Relaxed structures: I4/mmm In(001) on F-43m BeS(100)

9 cells of In(001) on 8 of BeS(100), with [010] along [001]; the film is strained by −1.9% and −1.9% in the plane and +4.4% along its normal. The learned potential PET-MAD placed the film on the substrate, for up to three pairs of terminations. DFT then relaxed up to 6 Å on each side of the interface, with the rest of the substrate held and the rest of the film rigid, and the same atoms of each slab alone.

The interface (Be64In45S64), relaxed in r2SCAN+rVV10:
173
Lattice="6.8798 6.8798 0 -6.8798 6.8798 0 0 0 43.2" pbc="T T F"
Be 0 0.002 6.705
Be -3.44 3.442 6.705
Be 3.44 3.442 6.705
Be 0 6.881 6.705
S -0.003 1.859 6.869
S 0 5.022 6.87
S -3.442 5.299 6.869
S 3.437 5.299 6.869
S -3.44 8.462 6.87
S 3.44 8.462 6.87
S -0.003 8.739 6.869
S 0 11.902 6.87
Be 1.719 1.719 8.121
Be -1.721 5.159 8.121
Be 1.721 5.157 8.123
Be 5.159 5.159 8.121
Be -1.719 8.596 8.123
Be 1.719 8.598 8.121
Be 5.16 8.596 8.123
Be 1.721 12.036 8.123
S -1.726 3.438 9.346
S 1.725 3.439 9.347
S -5.165 6.878 9.346
S -1.714 6.878 9.347
S 1.714 6.878 9.346
S 5.165 6.878 9.347
S -1.726 10.318 9.346
S 1.725 10.318 9.347
Be 0 0 10.564
Be -3.44 3.44 10.564
Be 0 3.44 10.556
Be 3.439 3.44 10.564
Be -3.439 6.88 10.556
Be 0 6.88 10.564
Be 3.44 6.88 10.556
Be 0 10.32 10.556
S 0 1.72 11.759
S -3.44 5.16 11.759
S 0 5.16 11.759
S 3.44 5.16 11.759
S -3.44 8.6 11.759
S 0 8.6 11.759
S 3.44 8.6 11.759
S 0 12.04 11.759
Be -1.72 1.72 12.975
Be 1.72 1.72 12.975
Be -5.16 5.16 12.975
Be -1.72 5.16 12.975
Be 1.72 5.16 12.975
Be 5.16 5.16 12.975
Be -1.72 8.6 12.975
Be 1.72 8.6 12.975
S -1.72 3.44 14.192
S 1.72 3.44 14.192
S -5.16 6.88 14.192
S -1.72 6.88 14.192
S 1.72 6.88 14.192
S 5.16 6.88 14.192
S -1.72 10.32 14.192
S 1.72 10.32 14.192
Be 0 0 15.408
Be -3.44 3.44 15.408
Be 0 3.44 15.408
Be 3.44 3.44 15.408
Be -3.44 6.88 15.408
Be 0 6.88 15.408
Be 3.44 6.88 15.408
Be 0 10.32 15.408
S 0 1.72 16.624
S -3.44 5.16 16.624
S 0 5.16 16.624
S 3.44 5.16 16.624
S -3.44 8.6 16.624
S 0 8.6 16.624
S 3.44 8.6 16.624
S 0 12.04 16.624
Be -1.72 1.72 17.84
Be 1.72 1.72 17.84
Be -5.16 5.16 17.84
Be -1.72 5.16 17.84
Be 1.72 5.16 17.84
Be 5.16 5.16 17.84
Be -1.72 8.6 17.84
Be 1.72 8.6 17.84
S -1.72 3.44 19.056
S 1.72 3.44 19.056
S -5.16 6.88 19.056
S -1.72 6.88 19.056
S 1.72 6.88 19.056
S 5.16 6.88 19.056
S -1.72 10.32 19.056
S 1.72 10.32 19.056
Be 0 0.002 20.266
Be -3.438 3.441 20.265
Be 0 3.432 20.27
Be 3.439 3.441 20.264
Be -3.442 6.878 20.269
Be 0 6.889 20.258
Be 3.443 6.878 20.269
Be 0 10.318 20.27
S 0 1.706 21.499
S -3.446 5.154 21.479
S -0.001 5.168 21.454
S 3.447 5.154 21.479
S -3.451 8.604 21.477
S 0.001 8.598 21.479
S 3.453 8.604 21.478
S 0.002 12.049 21.476
Be -1.708 5.175 22.665
Be 1.707 5.172 22.66
Be -5.154 8.582 22.708
Be -1.74 8.582 22.68
Be 1.741 8.583 22.68
Be 5.155 8.584 22.711
Be -1.705 12.036 22.693
Be 1.709 12.034 22.694
S -1.712 3.46 23.894
S 1.715 3.457 23.889
S -5.144 6.858 23.945
S -1.713 6.884 23.888
S 1.711 6.88 23.883
S 5.149 6.859 23.946
S -1.686 10.311 23.896
S 1.692 10.31 23.9
Be 0.003 3.638 24.884
Be -3.405 6.709 24.949
Be 3.407 6.691 24.932
Be 0.002 10.214 25.021
In -3.507 3.97 25.874
In 3.511 3.969 25.86
In 0.008 7.713 25.951
In 0.01 13.726 26.081
In 0.026 4.586 27.214
In -4.522 8.576 27.289
In 4.618 8.621 27.314
In -2.503 6.448 27.412
In 2.578 6.479 27.401
In -0.006 11.012 27.476
In 1.983 9.353 29.136
In -5.091 5.974 29.204
In 5.149 6.014 29.227
In -1.898 9.287 29.168
In 0.07 1.951 29.43
In -2.202 4.24 29.498
In 2.334 4.215 29.464
In 0.08 6.813 29.479
In 0.085 4.353 31.846
In -2.209 6.646 31.846
In 2.378 6.646 31.846
In -4.502 8.94 31.846
In 0.085 8.94 31.846
In 4.671 8.94 31.846
In -2.209 11.233 31.846
In 2.378 11.233 31.846
In 0.085 13.526 31.846
In 0.084 2.054 34.263
In -2.209 4.347 34.263
In 2.377 4.347 34.263
In -4.503 6.641 34.263
In 0.084 6.641 34.263
In 4.67 6.641 34.263
In -2.209 8.934 34.263
In 2.377 8.934 34.263
In 0.084 11.227 34.263
In 0.084 4.351 36.69
In -2.209 6.644 36.69
In 2.377 6.644 36.69
In -4.503 8.938 36.69
In 0.084 8.938 36.69
In 4.67 8.938 36.69
In -2.209 11.231 36.69
In 2.377 11.231 36.69
In 0.084 13.524 36.69

The strained slab of I4/mmm In(001) alone (In45), relaxed in r2SCAN+rVV10:
45
Lattice="6.8798 6.8798 0 -6.8798 6.8798 0 0 0 23.04" pbc="T T F"
In 0.083 4.218 6.46
In -2.21 6.511 6.46
In 2.376 6.511 6.46
In -4.504 8.804 6.46
In 0.083 8.804 6.46
In 4.669 8.804 6.46
In -2.21 11.098 6.46
In 2.376 11.098 6.46
In 0.083 13.391 6.46
In 0.083 1.924 9.02
In -2.21 4.218 9.02
In 2.377 4.218 9.02
In -4.503 6.511 9.02
In 0.083 6.511 9.02
In 4.67 6.511 9.02
In -2.21 8.804 9.02
In 2.377 8.804 9.02
In 0.083 11.098 9.02
In 0.085 4.218 11.519
In -2.209 6.512 11.519
In 2.378 6.512 11.519
In -4.502 8.805 11.519
In 0.085 8.805 11.519
In 4.671 8.805 11.519
In -2.209 11.098 11.519
In 2.378 11.098 11.519
In 0.085 13.391 11.519
In 0.084 1.919 13.936
In -2.209 4.213 13.936
In 2.377 4.213 13.936
In -4.503 6.506 13.936
In 0.084 6.506 13.936
In 4.67 6.506 13.936
In -2.209 8.799 13.936
In 2.377 8.799 13.936
In 0.084 11.092 13.936
In 0.084 4.216 16.363
In -2.209 6.509 16.363
In 2.377 6.509 16.363
In -4.502 8.803 16.363
In 0.084 8.803 16.363
In 4.671 8.803 16.363
In -2.209 11.096 16.363
In 2.377 11.096 16.363
In 0.084 13.389 16.363

The interface (Be64In45S64), relaxed in r2SCAN+rVV10:
173
Lattice="6.8798 6.8798 0 -6.8798 6.8798 0 0 0 46.08" pbc="T T F"
S -0.003 5.164 6.961
S -3.443 8.604 6.961
S 3.437 8.604 6.961
S -0.003 12.043 6.961
Be -1.294 5.158 8.385
Be 1.286 5.158 8.387
Be -4.734 8.598 8.385
Be -2.154 8.598 8.387
Be 2.146 8.598 8.385
Be 4.726 8.598 8.387
Be -1.294 12.038 8.385
Be 1.286 12.038 8.387
S -1.725 3.438 9.479
S 1.719 3.438 9.478
S -5.164 6.878 9.479
S -1.72 6.878 9.478
S 1.715 6.878 9.479
S 5.159 6.878 9.478
S -1.725 10.318 9.479
S 1.719 10.318 9.478
Be -0.003 0.022 10.705
Be -0.002 3.416 10.7
Be -3.442 3.462 10.705
Be 3.437 3.462 10.705
Be -3.442 6.855 10.7
Be -0.003 6.902 10.705
Be 3.438 6.855 10.7
Be -0.002 10.295 10.7
S 0 1.721 11.92
S -3.44 5.16 11.92
S 0 5.157 11.898
S 3.44 5.161 11.92
S -3.44 8.597 11.898
S 0 8.6 11.92
S 3.44 8.597 11.898
S 0 12.036 11.898
Be -1.72 1.72 13.118
Be 1.72 1.72 13.118
Be -5.16 5.16 13.118
Be -1.72 5.16 13.118
Be 1.72 5.16 13.118
Be 5.16 5.16 13.118
Be -1.72 8.6 13.118
Be 1.72 8.6 13.118
S -1.72 3.44 14.334
S 1.72 3.44 14.334
S -5.16 6.88 14.334
S -1.72 6.88 14.334
S 1.72 6.88 14.334
S 5.16 6.88 14.334
S -1.72 10.32 14.334
S 1.72 10.32 14.334
Be 0 0 15.55
Be -3.44 3.44 15.55
Be 0 3.44 15.55
Be 3.44 3.44 15.55
Be -3.44 6.88 15.55
Be 0 6.88 15.55
Be 3.44 6.88 15.55
Be 0 10.32 15.55
S 0 1.72 16.766
S -3.44 5.16 16.766
S 0 5.16 16.766
S 3.44 5.16 16.766
S -3.44 8.6 16.766
S 0 8.6 16.766
S 3.44 8.6 16.766
S 0 12.04 16.766
Be -1.72 1.72 17.982
Be 1.72 1.72 17.982
Be -5.16 5.16 17.982
Be -1.72 5.16 17.982
Be 1.72 5.16 17.982
Be 5.16 5.16 17.982
Be -1.72 8.6 17.982
Be 1.72 8.6 17.982
S -1.72 3.44 19.198
S 1.72 3.44 19.198
S -5.16 6.88 19.198
S -1.72 6.88 19.198
S 1.72 6.88 19.198
S 5.16 6.88 19.198
S -1.72 10.32 19.198
S 1.72 10.32 19.198
Be 0 0 20.415
Be -3.44 3.44 20.415
Be 0 3.44 20.415
Be 3.44 3.44 20.415
Be -3.44 6.88 20.415
Be 0 6.88 20.415
Be 3.44 6.88 20.415
Be 0 10.32 20.415
S -0.002 1.72 21.635
S -3.439 5.162 21.635
S 0 5.16 21.618
S 3.44 5.158 21.635
S -3.439 8.6 21.618
S 0.001 8.6 21.635
S 3.44 8.6 21.617
S 0 12.039 21.618
Be -1.702 5.16 22.837
Be 1.703 5.158 22.835
Be -5.143 8.599 22.834
Be -1.736 8.6 22.836
Be 1.739 8.6 22.837
Be 5.141 8.599 22.837
Be -1.703 12.038 22.836
Be 1.703 12.04 22.835
S -1.721 3.441 24.062
S 1.721 3.437 24.063
S -5.159 6.881 24.063
S -1.72 6.881 24.065
S 1.722 6.877 24.06
S 5.158 6.877 24.061
S -1.72 10.317 24.065
S 1.721 10.322 24.061
Be -0.001 0.421 25.132
Be 0 3.016 25.134
Be -3.44 3.869 25.143
Be 3.439 3.876 25.138
Be -3.44 6.443 25.137
Be 3.44 6.449 25.143
Be 0.002 7.302 25.134
Be 0.002 9.897 25.134
S -0.063 1.718 26.586
S -3.444 5.163 26.596
S 3.437 5.157 26.597
S 0.071 8.599 26.586
In 1.237 1.683 29.296
In -1.061 8.564 29.349
In 3.537 8.564 29.302
In -1.093 4.03 29.442
In 1.274 6.228 29.426
In 5.788 6.215 29.428
In 1.277 10.9 29.439
In 3.534 3.889 29.56
In -3.343 6.356 29.558
In -1.035 1.679 31.914
In 1.233 8.56 31.926
In -3.343 3.936 32.023
In 1.226 3.972 32.029
In -5.653 6.271 32.031
In -1.034 6.268 32.047
In 3.536 6.305 32.015
In -1.034 10.857 32.045
In -3.349 8.562 32.107
In 1.246 1.68 34.53
In -1.047 3.973 34.53
In 3.539 3.973 34.53
In -3.34 6.266 34.53
In 1.246 6.266 34.53
In 5.833 6.266 34.53
In -1.047 8.56 34.53
In 3.539 8.56 34.53
In 1.246 10.853 34.53
In -1.048 1.674 36.948
In -3.341 3.967 36.948
In 1.245 3.967 36.948
In -5.634 6.261 36.948
In -1.048 6.261 36.948
In 3.539 6.261 36.948
In -3.341 8.554 36.948
In 1.245 8.554 36.948
In -1.048 10.847 36.948
In 1.245 1.678 39.374
In -1.048 3.971 39.374
In 3.539 3.971 39.374
In -3.341 6.264 39.374
In 1.245 6.264 39.374
In 5.832 6.264 39.374
In -1.048 8.557 39.374
In 3.539 8.557 39.374
In 1.245 10.851 39.374
